Relaxed surfaces of Fe3Al3Ge2 (P-1)

Miller indices refer to the conventional cell with roughly a = 4.7 Å, b = 6.3 Å, c = 7.5 Å, alpha = 104.0°, beta = 99.9°, gamma = 97.7°. A slab's termination, or an adsorbate's site, needn't be the most stable one. Unless it was free, the lattice is the bulk crystal's, which may come from another functional.

A (10-1) slab (24 Al, 24 Fe and 16 Ge atoms), relaxed in RPBE with the first 32 atoms held:
64
Lattice="8.7551 0 0 2.9159 11.2723 0 0 0 21.8045" pbc="T T F"
Fe 1.409 1.385 8.997
Fe 7.245 7.021 8.997
Fe 7.215 4.164 9.08
Fe 4.296 9.8 9.08
Al 3.354 0.037 9.546
Al 9.19 5.674 9.546
Ge 5.536 2.457 9.714
Ge 2.616 8.093 9.714
Al 2.806 3.189 9.87
Al 8.641 8.825 9.87
Al 8.336 0.043 10.082
Al 5.417 5.679 10.082
Fe 5.795 0.015 10.255
Ge 8.683 2.717 10.257
Fe 2.876 5.651 10.255
Ge 5.763 8.353 10.257
Fe 4.208 1.463 11.55
Ge 7.156 4.397 11.547
Fe 10.043 7.099 11.55
Ge 4.236 10.033 11.547
Al 1.667 1.435 11.722
Al 7.502 7.071 11.722
Al 4.278 3.925 11.935
Al 10.113 9.561 11.935
Ge 1.547 4.657 12.09
Ge 7.383 10.293 12.09
Al 6.649 1.441 12.258
Al 3.729 7.077 12.258
Fe 8.623 2.95 12.725
Fe 5.704 8.586 12.725
Fe 8.594 0.093 12.808
Fe 5.674 5.729 12.808
Ge 5.921 2.879 7.03
Ge 3.001 8.515 7.03
Al 0.244 0.031 7.335
Fe 8.598 5.386 7.274
Al 6.08 5.667 7.335
Fe 5.678 11.023 7.274
Al 3.242 2.205 7.498
Al 9.077 7.841 7.498
Ge 9.009 3.04 7.554
Ge 6.089 8.676 7.554
Al 2.466 5.578 7.686
Al 8.302 11.214 7.686
Fe 7.339 1.483 8.393
Fe 4.405 4.233 8.373
Fe 4.42 7.119 8.393
Fe 10.241 9.869 8.373
Fe 2.678 2.881 13.432
Fe 8.499 5.631 13.412
Fe 8.514 8.517 13.432
Fe 5.579 11.267 13.412
Al 4.617 1.536 14.118
Al 10.453 7.172 14.118
Ge 6.83 4.074 14.25
Al 3.841 4.909 14.307
Ge 3.91 9.71 14.25
Al 9.677 10.545 14.307
Al 1.004 1.447 14.47
Fe 7.241 1.728 14.53
Al 6.839 7.083 14.47
Fe 4.321 7.364 14.53
Ge 1.163 4.235 14.774
Ge 6.998 9.871 14.774

A (10-1) slab (24 Al, 24 Fe and 16 Ge atoms), relaxed in RPBE with the first 32 atoms held:
64
Lattice="8.7551 0 0 2.9159 11.2723 0 0 0 21.8045" pbc="T T F"
Ge 5.921 2.879 5.78
Ge 3.001 8.515 5.78
Fe 8.598 5.386 6.024
Fe 5.678 11.023 6.024
Al 0.244 0.031 6.085
Al 6.08 5.667 6.085
Al 3.242 2.205 6.248
Al 9.077 7.841 6.248
Ge 9.009 3.04 6.304
Ge 6.089 8.676 6.304
Al 2.466 5.578 6.436
Al 8.302 11.214 6.436
Fe 7.339 1.483 7.143
Fe 4.405 4.233 7.123
Fe 4.42 7.119 7.143
Fe 10.241 9.869 7.123
Fe 1.409 1.385 7.747
Fe 7.245 7.021 7.747
Fe 7.215 4.164 7.83
Fe 4.296 9.8 7.83
Al 3.354 0.037 8.296
Al 9.19 5.674 8.296
Ge 5.536 2.457 8.464
Ge 2.616 8.093 8.464
Al 2.806 3.189 8.62
Al 8.641 8.825 8.62
Al 8.336 0.043 8.832
Al 5.417 5.679 8.832
Fe 5.795 0.015 9.005
Ge 8.683 2.717 9.007
Fe 2.876 5.651 9.005
Ge 5.763 8.353 9.007
Al 1.667 1.396 10.416
Fe 4.246 1.458 10.359
Ge 7.184 4.407 10.37
Al 7.502 7.032 10.416
Fe 10.081 7.094 10.359
Ge 4.265 10.043 10.37
Al 4.41 3.9 10.755
Al 10.246 9.536 10.755
Al 6.703 1.391 10.869
Ge 1.636 4.623 10.871
Al 3.783 7.028 10.869
Ge 7.471 10.26 10.871
Fe 8.658 2.877 11.498
Fe 5.738 8.513 11.498
Fe 8.608 0.081 11.787
Fe 5.689 5.717 11.787
Fe 2.736 2.824 12.143
Fe 8.546 5.591 12.138
Fe 8.571 8.46 12.143
Fe 5.626 11.228 12.138
Al 4.684 1.483 12.863
Al 10.52 7.119 12.863
Ge 6.894 3.994 13.051
Al 3.812 4.815 13.124
Ge 3.974 9.63 13.051
Al 9.647 10.451 13.124
Fe 7.346 1.611 13.205
Fe 4.426 7.247 13.205
Al 1.137 1.436 13.29
Al 6.973 7.072 13.29
Ge 1.152 4.167 13.543
Ge 6.987 9.803 13.543

A (10-1) slab with N added as an adsorbate (24 Al, 24 Fe, 16 Ge and 1 N atoms, net moment 0.6 μB), relaxed in RPBE with the first 32 atoms held:
65
Lattice="8.7551 0 0 2.9159 11.2723 0 0 0 21.8045" pbc="T T F"
Ge 5.921 2.879 5.78
Ge 3.001 8.515 5.78
Fe 8.598 5.386 6.024
Fe 5.678 11.023 6.024
Al 0.244 0.031 6.085
Al 6.08 5.667 6.085
Al 3.242 2.205 6.248
Al 9.077 7.841 6.248
Ge 9.009 3.04 6.304
Ge 6.089 8.676 6.304
Al 2.466 5.578 6.436
Al 8.302 11.214 6.436
Fe 7.339 1.483 7.143
Fe 4.405 4.233 7.123
Fe 4.42 7.119 7.143
Fe 10.241 9.869 7.123
Fe 1.409 1.385 7.747
Fe 7.245 7.021 7.747
Fe 7.215 4.164 7.83
Fe 4.296 9.8 7.83
Al 3.354 0.037 8.296
Al 9.19 5.674 8.296
Ge 5.536 2.457 8.464
Ge 2.616 8.093 8.464
Al 2.806 3.189 8.62
Al 8.641 8.825 8.62
Al 8.336 0.043 8.832
Al 5.417 5.679 8.832
Fe 5.795 0.015 9.005
Ge 8.683 2.717 9.007
Fe 2.876 5.651 9.005
Ge 5.763 8.353 9.007
Ge 4.243 10.029 10.348
Al 1.672 1.391 10.399
Fe 4.26 1.451 10.403
Ge 7.186 4.405 10.365
Al 7.495 7.042 10.4
Fe 10.075 7.088 10.363
Al 4.438 3.884 10.769
Al 10.197 9.545 10.774
Al 6.704 1.471 10.889
Ge 1.656 4.612 10.852
Al 3.771 7.029 10.867
Ge 7.458 10.253 10.895
Fe 8.705 2.913 11.458
Fe 5.712 8.494 11.473
Fe 8.574 0.088 11.731
Fe 5.692 5.727 11.756
Fe 2.767 2.812 12.144
Fe 8.572 5.625 12.108
Fe 5.566 11.181 12.113
Fe 8.538 8.445 12.169
Al 10.526 7.159 12.875
Al 4.505 1.322 13.006
Ge 3.886 9.623 13.026
Ge 6.963 4.028 13.054
Al 3.815 4.83 13.124
Al 1.121 1.445 13.22
Fe 4.43 7.26 13.198
Al 9.601 10.399 13.178
Fe 7.351 1.63 13.253
Al 6.961 7.037 13.301
Ge 1.165 4.17 13.539
Ge 6.804 9.667 13.551
N 5.969 0.673 13.978

A (10-1) slab with O added as an adsorbate (24 Al, 24 Fe, 16 Ge and 1 O atoms, net moment 0.1 μB), relaxed in RPBE with the first 32 atoms held:
65
Lattice="8.7551 0 0 2.9159 11.2723 0 0 0 21.8045" pbc="T T F"
Ge 5.921 2.879 5.78
Ge 3.001 8.515 5.78
Fe 8.598 5.386 6.024
Fe 5.678 11.023 6.024
Al 0.244 0.031 6.085
Al 6.08 5.667 6.085
Al 3.242 2.205 6.248
Al 9.077 7.841 6.248
Ge 9.009 3.04 6.304
Ge 6.089 8.676 6.304
Al 2.466 5.578 6.436
Al 8.302 11.214 6.436
Fe 7.339 1.483 7.143
Fe 4.405 4.233 7.123
Fe 4.42 7.119 7.143
Fe 10.241 9.869 7.123
Fe 1.409 1.385 7.747
Fe 7.245 7.021 7.747
Fe 7.215 4.164 7.83
Fe 4.296 9.8 7.83
Al 3.354 0.037 8.296
Al 9.19 5.674 8.296
Ge 5.536 2.457 8.464
Ge 2.616 8.093 8.464
Al 2.806 3.189 8.62
Al 8.641 8.825 8.62
Al 8.336 0.043 8.832
Al 5.417 5.679 8.832
Fe 5.795 0.015 9.005
Ge 8.683 2.717 9.007
Fe 2.876 5.651 9.005
Ge 5.763 8.353 9.007
Al 1.683 1.39 10.411
Fe 4.282 1.44 10.402
Ge 7.193 4.405 10.368
Al 7.5 7.038 10.401
Fe 10.075 7.1 10.355
Ge 4.242 10.031 10.356
Al 4.438 3.881 10.767
Al 10.203 9.551 10.766
Al 6.726 1.434 10.862
Ge 1.644 4.62 10.86
Al 3.76 7.046 10.871
Ge 7.459 10.248 10.899
Fe 8.685 2.884 11.495
Fe 5.714 8.493 11.465
Fe 5.681 5.736 11.735
Fe 8.571 0.079 11.79
Fe 8.557 5.615 12.112
Fe 5.566 11.163 12.117
Fe 2.759 2.826 12.151
Fe 8.54 8.453 12.165
Al 10.514 7.137 12.869
Al 4.474 1.319 12.957
Ge 3.877 9.608 13.044
Ge 6.938 4.076 13.065
Al 3.823 4.837 13.122
Al 9.565 10.437 13.138
Al 1.166 1.431 13.244
Fe 7.423 1.69 13.236
Fe 4.44 7.262 13.205
Al 6.969 7.018 13.302
Ge 1.157 4.179 13.54
Ge 6.75 9.605 13.573
O 5.87 0.653 13.936
